Relaxed surfaces of Li2CdSi (P63/mmc)

Miller indices refer to the conventional cell with roughly a = 4.5 Å, c = 8.2 Å. A slab's termination, or an adsorbate's site, needn't be the most stable one. Unless it was free, the lattice is the bulk crystal's, which may come from another functional.

A (0001) slab (4 Cd, 8 Li and 4 Si atoms), relaxed in r2SCAN+rVV10:
16
Lattice="4.4629 0 0 -2.2315 3.865 0 0 0 29.4113" pbc="T T F"
Li 0 2.577 7.298
Si 2.231 1.288 8.506
Cd 0 0 8.668
Li 0 2.577 10.01
Li 2.231 1.288 11.261
Cd 0 0 12.623
Si 0 2.577 12.676
Li 2.231 1.288 14.049
Li 0 2.577 15.362
Si 2.231 1.288 16.736
Cd 0 0 16.788
Li 0 2.577 18.15
Li 2.231 1.288 19.402
Cd 0 0 20.744
Si 0 2.577 20.905
Li 2.231 1.288 22.114
